Relaxed structures from a DFT study of these cases:
- a single Ir adatom on bare TiN(111), ending in Ti
- a 2-atom Ir cluster on bare TiN(111), ending in Ti
- a 3-atom Ir cluster on bare TiN(111), ending in Ti
- a 4-atom Ir cluster on bare TiN(111), ending in Ti
- a 5-atom Ir cluster on bare TiN(111), ending in Ti
- a 6-atom Ir cluster on bare TiN(111), ending in Ti

They can include metastable forms and reference structures, such as a clean host or a free molecule. Learned potentials proposed many of the starting structures, and made any amorphous part.

A slab (Ir5N36O12Ti48), relaxed in r2SCAN+rVV10 with the first 48 atoms held:
101
Lattice="10.3475 0 0 -5.1737 8.9612 0 0 0 26.7" pbc="T T F"
O 1.725 0 2
O 6.898 0 2
O -0.862 1.494 2
O 4.311 1.494 2
O 1.725 2.987 2
O 6.898 2.987 2
O -0.862 4.481 2
O 4.311 4.481 2
O -3.449 5.974 2
O 1.725 5.974 2
O -0.862 7.468 2
O 4.311 7.468 2
Ti 3.449 0 2.95
Ti 8.623 0 2.95
Ti 0.862 1.494 2.95
Ti 6.036 1.494 2.95
Ti -1.725 2.987 2.95
Ti 3.449 2.987 2.95
Ti 0.862 4.481 2.95
Ti 6.036 4.481 2.95
Ti -1.725 5.974 2.95
Ti 3.449 5.974 2.95
Ti -4.312 7.468 2.95
Ti 0.862 7.468 2.95
N 0 0 4.17
N 5.174 0 4.17
N 2.587 1.494 4.17
N 7.761 1.494 4.17
N 0 2.987 4.17
N 5.174 2.987 4.17
N -2.587 4.481 4.17
N 2.587 4.481 4.17
N 0 5.974 4.17
N 5.174 5.974 4.17
N -2.587 7.468 4.17
N 2.587 7.468 4.17
Ti 1.725 0 5.389
Ti 6.898 0 5.389
Ti -0.862 1.494 5.389
Ti 4.311 1.494 5.389
Ti 1.725 2.987 5.389
Ti 6.898 2.987 5.389
Ti -0.862 4.481 5.389
Ti 4.311 4.481 5.389
Ti -3.449 5.974 5.389
Ti 1.725 5.974 5.389
Ti -0.862 7.468 5.389
Ti 4.311 7.468 5.389
N 3.444 0.009 6.624
N 0.868 1.495 6.629
N 6.04 1.494 6.617
N -1.711 2.986 6.623
N 3.446 2.983 6.629
N 0.863 4.48 6.629
N 6.034 4.475 6.614
N -1.726 5.978 6.611
N 3.444 5.962 6.624
N 0.86 7.471 6.611
N 6.034 7.464 6.617
N 3.456 8.96 6.613
Ti 0.012 0.001 7.845
Ti 7.777 1.482 7.829
Ti 5.168 2.978 7.844
Ti -2.587 4.488 7.827
Ti -0.01 5.991 7.833
Ti 5.176 5.955 7.833
Ti -2.588 7.464 7.841
Ti 2.581 7.471 7.827
Ti 0.004 8.96 7.838
Ti 2.582 1.504 7.884
Ti 0.023 2.97 7.874
Ti 2.591 4.452 7.876
N 6.903 2.988 9.045
N 4.308 7.464 9.047
N 1.726 0.003 9.08
N -0.849 1.486 9.083
N 4.309 1.494 9.08
N 1.732 2.975 9.114
N -0.862 4.483 9.053
N 4.311 4.465 9.085
N -3.443 5.968 9.062
N 1.722 5.975 9.053
N -0.872 7.484 9.072
N 1.727 8.953 9.059
Ti 6.02 1.523 10.228
Ti 6.057 4.464 10.239
Ti -1.712 5.954 10.241
Ti 0.873 7.448 10.239
Ti 6.016 7.499 10.232
Ti 3.452 8.935 10.237
Ti -1.722 8.959 10.211
Ti 0.818 1.441 10.267
Ti -1.755 3.042 10.262
Ti 3.517 2.999 10.269
Ti 0.838 4.521 10.263
Ti 3.415 6.029 10.265
Ir 5.375 2.954 11.998
Ir -2.483 4.457 12.02
Ir 0.044 5.899 12.015
Ir 2.549 7.381 12.02
Ir 5.101 8.787 11.998

A slab (Ir5N36O12Ti48), relaxed in RPBE with the first 48 atoms held:
101
Lattice="10.3475 0 0 -5.1737 8.9612 0 0 0 26.7" pbc="T T F"
O 1.725 0 2
O 6.898 0 2
O -0.862 1.494 2
O 4.311 1.494 2
O 1.725 2.987 2
O 6.898 2.987 2
O -0.862 4.481 2
O 4.311 4.481 2
O -3.449 5.974 2
O 1.725 5.974 2
O -0.862 7.468 2
O 4.311 7.468 2
Ti 3.449 0 2.95
Ti 8.623 0 2.95
Ti 0.862 1.494 2.95
Ti 6.036 1.494 2.95
Ti -1.725 2.987 2.95
Ti 3.449 2.987 2.95
Ti 0.862 4.481 2.95
Ti 6.036 4.481 2.95
Ti -1.725 5.974 2.95
Ti 3.449 5.974 2.95
Ti -4.312 7.468 2.95
Ti 0.862 7.468 2.95
N 0 0 4.17
N 5.174 0 4.17
N 2.587 1.494 4.17
N 7.761 1.494 4.17
N 0 2.987 4.17
N 5.174 2.987 4.17
N -2.587 4.481 4.17
N 2.587 4.481 4.17
N 0 5.974 4.17
N 5.174 5.974 4.17
N -2.587 7.468 4.17
N 2.587 7.468 4.17
Ti 1.725 0 5.389
Ti 6.898 0 5.389
Ti -0.862 1.494 5.389
Ti 4.311 1.494 5.389
Ti 1.725 2.987 5.389
Ti 6.898 2.987 5.389
Ti -0.862 4.481 5.389
Ti 4.311 4.481 5.389
Ti -3.449 5.974 5.389
Ti 1.725 5.974 5.389
Ti -0.862 7.468 5.389
Ti 4.311 7.468 5.389
N 6.034 4.475 6.65
N -1.726 5.978 6.648
N 0.86 7.47 6.647
N 3.455 8.96 6.649
N 3.445 0.006 6.658
N 0.867 1.494 6.662
N 6.04 1.493 6.652
N -1.714 2.986 6.656
N 3.447 2.983 6.662
N 0.863 4.48 6.662
N 3.445 5.964 6.657
N 6.034 7.464 6.652
Ti 0.011 0 7.906
Ti 2.582 1.503 7.934
Ti 7.775 1.48 7.89
Ti 0.022 2.971 7.926
Ti 5.168 2.979 7.907
Ti -2.588 4.489 7.889
Ti 2.59 4.454 7.927
Ti -0.011 5.993 7.897
Ti 5.179 5.955 7.892
Ti -2.588 7.46 7.903
Ti 2.581 7.473 7.888
Ti 0.007 8.959 7.902
N 6.903 2.986 9.129
N -0.861 4.481 9.133
N -3.446 5.97 9.147
N 1.724 5.973 9.133
N 4.31 7.463 9.13
N 1.727 8.956 9.144
N 1.728 0.002 9.159
N -0.851 1.489 9.16
N 4.308 1.492 9.159
N 1.732 2.976 9.192
N 4.31 4.469 9.163
N -0.873 7.486 9.153
Ti 6.016 1.528 10.328
Ti 6.062 4.46 10.335
Ti -1.71 5.948 10.337
Ti 0.877 7.442 10.335
Ti -4.332 7.505 10.331
Ti 3.454 8.929 10.332
Ti -1.722 8.958 10.3
Ti 0.819 1.441 10.35
Ti -1.755 3.043 10.351
Ti 3.517 2.998 10.352
Ti 0.838 4.522 10.352
Ti 3.415 6.029 10.353
Ir 5.339 2.95 12.146
Ir 5.12 8.81 12.146
Ir -2.476 4.44 12.166
Ir 0.054 5.883 12.162
Ir 2.563 7.361 12.166

A slab (Ir6N36O12Ti48), relaxed in PBEsol with the first 48 atoms held:
102
Lattice="10.3475 0 0 -5.1737 8.9612 0 0 0 26.7" pbc="T T F"
O 1.725 0 2
O 6.898 0 2
O -0.862 1.494 2
O 4.311 1.494 2
O 1.725 2.987 2
O 6.898 2.987 2
O -0.862 4.481 2
O 4.311 4.481 2
O -3.449 5.974 2
O 1.725 5.974 2
O -0.862 7.468 2
O 4.311 7.468 2
Ti 3.449 0 2.95
Ti 8.623 0 2.95
Ti 0.862 1.494 2.95
Ti 6.036 1.494 2.95
Ti -1.725 2.987 2.95
Ti 3.449 2.987 2.95
Ti 0.862 4.481 2.95
Ti 6.036 4.481 2.95
Ti -1.725 5.974 2.95
Ti 3.449 5.974 2.95
Ti -4.312 7.468 2.95
Ti 0.862 7.468 2.95
N 0 0 4.17
N 5.174 0 4.17
N 2.587 1.494 4.17
N 7.761 1.494 4.17
N 0 2.987 4.17
N 5.174 2.987 4.17
N -2.587 4.481 4.17
N 2.587 4.481 4.17
N 0 5.974 4.17
N 5.174 5.974 4.17
N -2.587 7.468 4.17
N 2.587 7.468 4.17
Ti 1.725 0 5.389
Ti 6.898 0 5.389
Ti -0.862 1.494 5.389
Ti 4.311 1.494 5.389
Ti 1.725 2.987 5.389
Ti 6.898 2.987 5.389
Ti -0.862 4.481 5.389
Ti 4.311 4.481 5.389
Ti -3.449 5.974 5.389
Ti 1.725 5.974 5.389
Ti -0.862 7.468 5.389
Ti 4.311 7.468 5.389
N 3.445 0.004 6.611
N 0.849 1.503 6.629
N 6.054 1.478 6.595
N -1.719 2.993 6.608
N 3.439 2.979 6.593
N 0.843 4.476 6.618
N 6.044 4.495 6.592
N -1.728 6.002 6.617
N 3.45 5.972 6.598
N -4.307 7.493 6.623
N 0.87 7.451 6.607
N 3.468 8.951 6.622
Ti 5.185 2.972 7.747
Ti 2.57 1.476 7.837
Ti 7.809 1.483 7.826
Ti -2.562 4.499 7.812
Ti 2.566 4.471 7.817
Ti 5.177 6 7.814
Ti 2.611 7.444 7.832
Ti 0.004 8.937 7.817
Ti 0.004 0.014 7.905
Ti -0.043 3.001 7.89
Ti -0.011 5.963 7.856
Ti -2.59 7.526 7.887
N 6.929 2.988 8.931
N 4.328 1.468 8.97
N 4.297 4.491 8.969
N -3.434 6.019 9.038
N 1.736 8.953 8.987
N 9.481 1.486 9.145
N 1.694 2.985 9.052
N -0.881 4.5 9.116
N 1.725 5.945 9.052
N -0.874 7.471 9.092
N 4.308 7.494 9.098
N 1.733 0.025 9.156
Ti 6.042 1.556 10.15
Ti 3.447 3.009 10.119
Ti 6.018 4.511 10.074
Ti 0.86 7.489 10.147
Ti 8.5 0.003 10.245
Ti 0.877 1.518 10.191
Ti 8.525 3.013 10.212
Ti 0.944 4.482 10.235
Ti 3.468 5.931 10.212
Ti -1.75 5.973 10.177
Ti 5.984 7.404 10.249
Ti 3.531 0.08 10.254
Ir 6.667 3.211 12.005
Ir 2.892 4.266 12.018
Ir 5.242 5.571 12.005
Ir 0.902 8.91 11.982
Ir 4.371 1.874 12.117
Ir 4.746 3.747 13.755

A slab (Ir6N36O12Ti48), relaxed in PBEsol with the first 48 atoms held:
102
Lattice="10.3475 0 0 -5.1737 8.9612 0 0 0 26.7" pbc="T T F"
O 1.725 0 2
O 6.898 0 2
O -0.862 1.494 2
O 4.311 1.494 2
O 1.725 2.987 2
O 6.898 2.987 2
O -0.862 4.481 2
O 4.311 4.481 2
O -3.449 5.974 2
O 1.725 5.974 2
O -0.862 7.468 2
O 4.311 7.468 2
Ti 3.449 0 2.95
Ti 8.623 0 2.95
Ti 0.862 1.494 2.95
Ti 6.036 1.494 2.95
Ti -1.725 2.987 2.95
Ti 3.449 2.987 2.95
Ti 0.862 4.481 2.95
Ti 6.036 4.481 2.95
Ti -1.725 5.974 2.95
Ti 3.449 5.974 2.95
Ti -4.312 7.468 2.95
Ti 0.862 7.468 2.95
N 0 0 4.17
N 5.174 0 4.17
N 2.587 1.494 4.17
N 7.761 1.494 4.17
N 0 2.987 4.17
N 5.174 2.987 4.17
N -2.587 4.481 4.17
N 2.587 4.481 4.17
N 0 5.974 4.17
N 5.174 5.974 4.17
N -2.587 7.468 4.17
N 2.587 7.468 4.17
Ti 1.725 0 5.389
Ti 6.898 0 5.389
Ti -0.862 1.494 5.389
Ti 4.311 1.494 5.389
Ti 1.725 2.987 5.389
Ti 6.898 2.987 5.389
Ti -0.862 4.481 5.389
Ti 4.311 4.481 5.389
Ti -3.449 5.974 5.389
Ti 1.725 5.974 5.389
Ti -0.862 7.468 5.389
Ti 4.311 7.468 5.389
N 3.455 0.011 6.61
N 0.862 1.494 6.615
N 6.043 1.48 6.602
N -1.717 2.975 6.602
N 3.434 2.986 6.602
N 0.85 4.481 6.61
N 6.036 4.481 6.59
N -1.717 5.987 6.602
N 3.435 5.975 6.602
N -4.305 7.481 6.602
N 0.862 7.468 6.615
N 3.455 8.951 6.61
Ti 5.176 0.003 7.848
Ti 2.588 1.497 7.848
Ti 7.776 1.467 7.825
Ti -0.004 2.987 7.848
Ti 5.16 2.963 7.783
Ti -2.561 4.481 7.783
Ti 2.556 4.48 7.826
Ti -0.004 5.974 7.848
Ti 5.161 5.997 7.783
Ti -2.572 7.494 7.826
Ti 2.588 7.464 7.848
Ti -5.171 8.957 7.848
N 4.304 1.48 9.044
N 6.907 2.972 8.986
N -0.848 4.48 9.043
N 4.294 4.481 8.986
N -3.441 5.989 8.986
N 4.304 7.48 9.043
N 1.731 0.019 9.069
N -0.849 1.479 9.069
N 1.705 2.983 9.069
N 1.705 5.978 9.069
N -0.849 7.482 9.069
N 1.731 8.942 9.069
Ti 6.036 4.48 10.093
Ti 8.592 0.053 10.22
Ti 0.862 1.493 10.179
Ti 6.052 1.537 10.184
Ti 3.479 3.023 10.184
Ti 8.576 2.995 10.184
Ti 0.924 4.48 10.22
Ti 3.479 5.938 10.185
Ti -1.771 5.966 10.184
Ti 6.052 7.423 10.184
Ti 0.862 7.467 10.179
Ti -1.756 8.907 10.22
Ir 7.61 1.752 11.995
Ir 5.249 3.118 12.031
Ir 2.886 4.479 11.996
Ir 7.609 4.48 12.031
Ir 5.249 5.842 12.031
Ir -2.738 7.206 11.996

A slab (Ir6N36O12Ti48), relaxed in PBEsol with the first 48 atoms held:
102
Lattice="10.3475 0 0 -5.1737 8.9612 0 0 0 26.7" pbc="T T F"
O 1.725 0 2
O 6.898 0 2
O -0.862 1.494 2
O 4.311 1.494 2
O 1.725 2.987 2
O 6.898 2.987 2
O -0.862 4.481 2
O 4.311 4.481 2
O -3.449 5.974 2
O 1.725 5.974 2
O -0.862 7.468 2
O 4.311 7.468 2
Ti 3.449 0 2.95
Ti 8.623 0 2.95
Ti 0.862 1.494 2.95
Ti 6.036 1.494 2.95
Ti -1.725 2.987 2.95
Ti 3.449 2.987 2.95
Ti 0.862 4.481 2.95
Ti 6.036 4.481 2.95
Ti -1.725 5.974 2.95
Ti 3.449 5.974 2.95
Ti -4.312 7.468 2.95
Ti 0.862 7.468 2.95
N 0 0 4.17
N 5.174 0 4.17
N 2.587 1.494 4.17
N 7.761 1.494 4.17
N 0 2.987 4.17
N 5.174 2.987 4.17
N -2.587 4.481 4.17
N 2.587 4.481 4.17
N 0 5.974 4.17
N 5.174 5.974 4.17
N -2.587 7.468 4.17
N 2.587 7.468 4.17
Ti 1.725 0 5.389
Ti 6.898 0 5.389
Ti -0.862 1.494 5.389
Ti 4.311 1.494 5.389
Ti 1.725 2.987 5.389
Ti 6.898 2.987 5.389
Ti -0.862 4.481 5.389
Ti 4.311 4.481 5.389
Ti -3.449 5.974 5.389
Ti 1.725 5.974 5.389
Ti -0.862 7.468 5.389
Ti 4.311 7.468 5.389
N 3.453 0 6.614
N 0.849 1.509 6.622
N 6.054 1.461 6.601
N 3.439 2.977 6.585
N 8.622 2.983 6.615
N 0.834 4.483 6.615
N 6.05 4.484 6.585
N -1.732 5.994 6.621
N 3.447 5.977 6.587
N -4.3 7.494 6.615
N 0.86 7.454 6.612
N 3.462 8.956 6.612
Ti 5.189 2.96 7.745
Ti 2.571 1.48 7.818
Ti -2.567 4.487 7.817
Ti 2.565 4.472 7.781
Ti 5.192 5.988 7.781
Ti 2.592 7.46 7.816
Ti 0.01 0.022 7.872
Ti 7.796 1.467 7.854
Ti -0.05 3.01 7.891
Ti -0.026 5.975 7.87
Ti -2.582 7.522 7.89
Ti 0.004 8.918 7.853
N 4.313 4.479 8.926
N 4.323 1.468 8.953
N 1.682 2.989 9.032
N 6.915 2.963 8.952
N -3.429 6.012 9.03
N 1.706 5.963 9.041
N 4.33 7.478 9.042
N 1.72 0.03 9.123
N -0.857 1.496 9.134
N -0.885 4.498 9.124
N -0.868 7.463 9.132
N 1.728 8.956 9.078
Ti 3.441 3.028 10.061
Ti 6.006 4.507 10.06
Ti 3.492 0.1 10.226
Ti 0.878 1.511 10.176
Ti 5.997 1.561 10.187
Ti 8.515 2.998 10.226
Ti 0.941 4.48 10.238
Ti -1.747 5.969 10.175
Ti 3.457 5.964 10.155
Ti 6.001 7.398 10.236
Ti 0.951 7.464 10.229
Ti 3.405 8.879 10.233
Ir 4.245 1.899 12.014
Ir 6.582 3.241 12.012
Ir 2.917 4.255 12.014
Ir 5.213 5.575 12.011
Ir 2.673 7.28 11.955
Ir 4.757 3.716 13.773

A slab (Ir6N36O12Ti48), relaxed in PBEsol with the first 48 atoms held:
102
Lattice="10.3475 0 0 -5.1737 8.9612 0 0 0 26.7" pbc="T T F"
O 1.725 0 2
O 6.898 0 2
O -0.862 1.494 2
O 4.311 1.494 2
O 1.725 2.987 2
O 6.898 2.987 2
O -0.862 4.481 2
O 4.311 4.481 2
O -3.449 5.974 2
O 1.725 5.974 2
O -0.862 7.468 2
O 4.311 7.468 2
Ti 3.449 0 2.95
Ti 8.623 0 2.95
Ti 0.862 1.494 2.95
Ti 6.036 1.494 2.95
Ti -1.725 2.987 2.95
Ti 3.449 2.987 2.95
Ti 0.862 4.481 2.95
Ti 6.036 4.481 2.95
Ti -1.725 5.974 2.95
Ti 3.449 5.974 2.95
Ti -4.312 7.468 2.95
Ti 0.862 7.468 2.95
N 0 0 4.17
N 5.174 0 4.17
N 2.587 1.494 4.17
N 7.761 1.494 4.17
N 0 2.987 4.17
N 5.174 2.987 4.17
N -2.587 4.481 4.17
N 2.587 4.481 4.17
N 0 5.974 4.17
N 5.174 5.974 4.17
N -2.587 7.468 4.17
N 2.587 7.468 4.17
Ti 1.725 0 5.389
Ti 6.898 0 5.389
Ti -0.862 1.494 5.389
Ti 4.311 1.494 5.389
Ti 1.725 2.987 5.389
Ti 6.898 2.987 5.389
Ti -0.862 4.481 5.389
Ti 4.311 4.481 5.389
Ti -3.449 5.974 5.389
Ti 1.725 5.974 5.389
Ti -0.862 7.468 5.389
Ti 4.311 7.468 5.389
N 3.444 0.004 6.611
N 0.848 1.501 6.63
N 6.053 1.476 6.595
N -1.717 2.99 6.608
N 3.437 2.975 6.593
N 0.842 4.473 6.618
N 6.043 4.494 6.589
N -1.73 6 6.616
N 3.447 5.969 6.597
N 0.869 7.449 6.606
N -4.309 7.492 6.622
N 3.466 8.95 6.622
Ti 5.182 2.972 7.745
Ti 2.574 1.474 7.839
Ti 7.809 1.481 7.824
Ti -2.56 4.497 7.808
Ti 2.569 4.467 7.817
Ti -0.009 5.959 7.849
Ti 5.177 5.998 7.811
Ti 2.608 7.444 7.826
Ti 0.002 8.938 7.815
Ti 0.004 0.012 7.903
Ti -0.042 2.998 7.89
Ti -2.589 7.525 7.887
N 6.927 2.984 8.929
N 4.331 1.466 8.975
N 4.294 4.486 8.964
N 1.723 5.938 9.047
N -3.434 6.018 9.03
N 1.732 8.952 8.988
N 1.733 0.023 9.149
N 9.48 1.482 9.139
N 1.697 2.981 9.05
N -0.882 4.496 9.113
N -0.875 7.468 9.083
N 4.307 7.49 9.091
Ti 3.446 3.004 10.127
Ti 6.017 4.509 10.057
Ti 0.849 7.479 10.136
Ti 0.874 1.509 10.185
Ti 6.042 1.552 10.153
Ti 8.52 3.005 10.214
Ti 0.937 4.474 10.228
Ti 3.46 5.922 10.201
Ti -1.755 5.966 10.174
Ti 5.984 7.4 10.243
Ti 3.327 8.959 10.234
Ti 3.53 0.07 10.251
Ir 6.669 3.246 12
Ir 2.905 4.279 12.017
Ir 5.255 5.563 11.999
Ir 0.831 8.872 11.984
Ir 4.407 1.881 12.144
Ir 4.738 3.756 13.763

A slab (Ir6N36O12Ti48), relaxed in r2SCAN+rVV10 with the first 48 atoms held:
102
Lattice="10.3475 0 0 -5.1737 8.9612 0 0 0 26.7" pbc="T T F"
O 1.725 0 2
O 6.898 0 2
O -0.862 1.494 2
O 4.311 1.494 2
O 1.725 2.987 2
O 6.898 2.987 2
O -0.862 4.481 2
O 4.311 4.481 2
O -3.449 5.974 2
O 1.725 5.974 2
O -0.862 7.468 2
O 4.311 7.468 2
Ti 3.449 0 2.95
Ti 8.623 0 2.95
Ti 0.862 1.494 2.95
Ti 6.036 1.494 2.95
Ti -1.725 2.987 2.95
Ti 3.449 2.987 2.95
Ti 0.862 4.481 2.95
Ti 6.036 4.481 2.95
Ti -1.725 5.974 2.95
Ti 3.449 5.974 2.95
Ti -4.312 7.468 2.95
Ti 0.862 7.468 2.95
N 0 0 4.17
N 5.174 0 4.17
N 2.587 1.494 4.17
N 7.761 1.494 4.17
N 0 2.987 4.17
N 5.174 2.987 4.17
N -2.587 4.481 4.17
N 2.587 4.481 4.17
N 0 5.974 4.17
N 5.174 5.974 4.17
N -2.587 7.468 4.17
N 2.587 7.468 4.17
Ti 1.725 0 5.389
Ti 6.898 0 5.389
Ti -0.862 1.494 5.389
Ti 4.311 1.494 5.389
Ti 1.725 2.987 5.389
Ti 6.898 2.987 5.389
Ti -0.862 4.481 5.389
Ti 4.311 4.481 5.389
Ti -3.449 5.974 5.389
Ti 1.725 5.974 5.389
Ti -0.862 7.468 5.389
Ti 4.311 7.468 5.389
N 3.454 0.009 6.622
N 0.862 1.494 6.629
N 6.043 1.482 6.614
N -1.718 2.976 6.614
N 3.436 2.987 6.614
N 0.852 4.481 6.622
N 6.036 4.481 6.607
N -1.718 5.986 6.614
N 3.436 5.974 6.614
N -4.305 7.48 6.614
N 0.862 7.468 6.629
N 3.454 8.953 6.622
Ti 7.774 1.471 7.846
Ti 5.161 2.965 7.805
Ti -2.561 4.481 7.805
Ti 2.561 4.481 7.846
Ti 5.161 5.997 7.804
Ti -2.574 7.49 7.846
Ti 0 0 7.865
Ti 5.174 0.001 7.865
Ti 2.587 1.494 7.865
Ti 0 2.988 7.865
Ti 0 5.974 7.865
Ti 2.587 7.468 7.865
N 6.907 2.972 9.022
N 4.294 4.481 9.022
N -3.44 5.99 9.021
N 1.736 0.018 9.088
N -0.852 1.475 9.088
N 4.31 1.491 9.062
N 1.703 2.988 9.088
N -0.859 4.481 9.062
N 1.703 5.973 9.088
N -0.852 7.487 9.088
N 4.31 7.471 9.062
N 1.736 8.943 9.088
Ti 0.862 1.494 10.239
Ti 6.047 1.518 10.242
Ti 3.464 3.009 10.242
Ti 8.597 2.99 10.242
Ti 6.036 4.481 10.168
Ti -1.751 5.972 10.241
Ti 3.464 5.953 10.241
Ti 6.047 7.444 10.241
Ti 0.862 7.468 10.239
Ti 8.604 0.033 10.279
Ti 0.9 4.481 10.279
Ti -1.743 8.929 10.279
Ir 7.635 1.713 12.026
Ir 2.84 4.481 12.026
Ir -2.713 7.248 12.026
Ir 5.236 3.095 12.065
Ir 7.636 4.481 12.065
Ir 5.236 5.867 12.065

A slab (Ir6N36O12Ti48), relaxed in RPBE with the first 48 atoms held:
102
Lattice="10.3475 0 0 -5.1737 8.9612 0 0 0 26.7" pbc="T T F"
O 1.725 0 2
O 6.898 0 2
O -0.862 1.494 2
O 4.311 1.494 2
O 1.725 2.987 2
O 6.898 2.987 2
O -0.862 4.481 2
O 4.311 4.481 2
O -3.449 5.974 2
O 1.725 5.974 2
O -0.862 7.468 2
O 4.311 7.468 2
Ti 3.449 0 2.95
Ti 8.623 0 2.95
Ti 0.862 1.494 2.95
Ti 6.036 1.494 2.95
Ti -1.725 2.987 2.95
Ti 3.449 2.987 2.95
Ti 0.862 4.481 2.95
Ti 6.036 4.481 2.95
Ti -1.725 5.974 2.95
Ti 3.449 5.974 2.95
Ti -4.312 7.468 2.95
Ti 0.862 7.468 2.95
N 0 0 4.17
N 5.174 0 4.17
N 2.587 1.494 4.17
N 7.761 1.494 4.17
N 0 2.987 4.17
N 5.174 2.987 4.17
N -2.587 4.481 4.17
N 2.587 4.481 4.17
N 0 5.974 4.17
N 5.174 5.974 4.17
N -2.587 7.468 4.17
N 2.587 7.468 4.17
Ti 1.725 0 5.389
Ti 6.898 0 5.389
Ti -0.862 1.494 5.389
Ti 4.311 1.494 5.389
Ti 1.725 2.987 5.389
Ti 6.898 2.987 5.389
Ti -0.862 4.481 5.389
Ti 4.311 4.481 5.389
Ti -3.449 5.974 5.389
Ti 1.725 5.974 5.389
Ti -0.862 7.468 5.389
Ti 4.311 7.468 5.389
N 6.042 1.484 6.649
N -1.72 2.978 6.649
N 3.438 2.988 6.649
N 6.036 4.481 6.642
N -1.72 5.984 6.649
N 3.438 5.974 6.649
N -4.306 7.477 6.649
N 3.454 0.009 6.656
N 0.862 1.494 6.662
N 0.852 4.481 6.656
N 0.862 7.468 6.662
N 3.454 8.953 6.656
Ti 5.175 0.004 7.921
Ti 2.589 1.496 7.921
Ti 7.773 1.472 7.906
Ti -0.003 2.988 7.921
Ti 5.163 2.968 7.871
Ti -2.565 4.481 7.871
Ti 2.562 4.481 7.906
Ti -0.003 5.973 7.921
Ti 5.163 5.993 7.871
Ti -2.574 7.489 7.906
Ti 2.589 7.465 7.921
Ti -5.173 8.958 7.921
N 4.308 1.488 9.145
N 6.907 2.973 9.104
N -0.856 4.481 9.145
N 4.295 4.481 9.104
N -3.441 5.989 9.104
N 4.308 7.473 9.145
N 1.734 0.019 9.168
N -0.85 1.476 9.168
N 1.703 2.985 9.168
N 1.703 5.976 9.168
N -0.85 7.485 9.167
N 1.733 8.942 9.168
Ti 0.862 1.494 10.327
Ti 6.049 1.524 10.336
Ti 3.469 3.014 10.335
Ti 8.59 2.991 10.335
Ti 6.036 4.481 10.274
Ti 3.469 5.948 10.335
Ti -1.757 5.971 10.335
Ti 6.049 7.438 10.335
Ti 0.862 7.468 10.327
Ti 8.603 0.035 10.364
Ti 0.902 4.481 10.364
Ti -1.745 8.927 10.365
Ir 7.645 1.694 12.175
Ir 5.228 3.083 12.222
Ir 2.817 4.48 12.175
Ir 7.65 4.481 12.222
Ir 5.228 5.879 12.222
Ir -2.702 7.268 12.175

A slab (Ir6N36O12Ti48, net moment 0.1 μB), relaxed in r2SCAN+rVV10 with the first 48 atoms held:
102
Lattice="10.3475 0 0 -5.1737 8.9612 0 0 0 26.7" pbc="T T F"
O 1.725 0 2
O 6.898 0 2
O -0.862 1.494 2
O 4.311 1.494 2
O 1.725 2.987 2
O 6.898 2.987 2
O -0.862 4.481 2
O 4.311 4.481 2
O -3.449 5.974 2
O 1.725 5.974 2
O -0.862 7.468 2
O 4.311 7.468 2
Ti 3.449 0 2.95
Ti 8.623 0 2.95
Ti 0.862 1.494 2.95
Ti 6.036 1.494 2.95
Ti -1.725 2.987 2.95
Ti 3.449 2.987 2.95
Ti 0.862 4.481 2.95
Ti 6.036 4.481 2.95
Ti -1.725 5.974 2.95
Ti 3.449 5.974 2.95
Ti -4.312 7.468 2.95
Ti 0.862 7.468 2.95
N 0 0 4.17
N 5.174 0 4.17
N 2.587 1.494 4.17
N 7.761 1.494 4.17
N 0 2.987 4.17
N 5.174 2.987 4.17
N -2.587 4.481 4.17
N 2.587 4.481 4.17
N 0 5.974 4.17
N 5.174 5.974 4.17
N -2.587 7.468 4.17
N 2.587 7.468 4.17
Ti 1.725 0 5.389
Ti 6.898 0 5.389
Ti -0.862 1.494 5.389
Ti 4.311 1.494 5.389
Ti 1.725 2.987 5.389
Ti 6.898 2.987 5.389
Ti -0.862 4.481 5.389
Ti 4.311 4.481 5.389
Ti -3.449 5.974 5.389
Ti 1.725 5.974 5.389
Ti -0.862 7.468 5.389
Ti 4.311 7.468 5.389
N 3.446 0.003 6.623
N 0.85 1.502 6.641
N 6.053 1.477 6.608
N -1.717 2.99 6.62
N 3.439 2.977 6.606
N 0.845 4.475 6.629
N 6.042 4.494 6.602
N -1.73 5.999 6.628
N 3.447 5.969 6.609
N -4.308 7.49 6.633
N 0.868 7.451 6.618
N 3.466 8.952 6.634
Ti 7.805 1.482 7.846
Ti 5.183 2.97 7.764
Ti -2.562 4.495 7.829
Ti 2.573 4.465 7.843
Ti 5.177 5.995 7.83
Ti 2.607 7.448 7.841
Ti 0.004 8.943 7.839
Ti 0.004 0.013 7.923
Ti 2.575 1.475 7.859
Ti -0.038 2.999 7.911
Ti -0.009 5.96 7.868
Ti -2.587 7.522 7.911
N 4.334 1.466 9.004
N 6.926 2.986 8.954
N 4.295 4.486 9.001
N 1.73 8.95 9.013
N 9.483 1.481 9.149
N 1.697 2.984 9.075
N -0.886 4.498 9.122
N 1.725 5.936 9.066
N -3.434 6.018 9.057
N -0.87 7.471 9.106
N 4.312 7.489 9.108
N 1.731 0.028 9.156
Ti 6.021 4.518 10.113
Ti 0.868 1.508 10.236
Ti 6.053 1.555 10.22
Ti 3.44 2.999 10.189
Ti -1.748 5.969 10.235
Ti 0.853 7.463 10.188
Ti 3.517 0.065 10.31
Ti 8.535 3.004 10.261
Ti 0.915 4.478 10.283
Ti 3.454 5.938 10.263
Ti 5.997 7.425 10.298
Ti 3.333 8.955 10.292
Ir 6.697 3.261 12.036
Ir 5.253 5.62 12.03
Ir 0.85 8.856 12.025
Ir 2.867 4.309 12.052
Ir 4.401 1.874 12.183
Ir 4.733 3.78 13.783
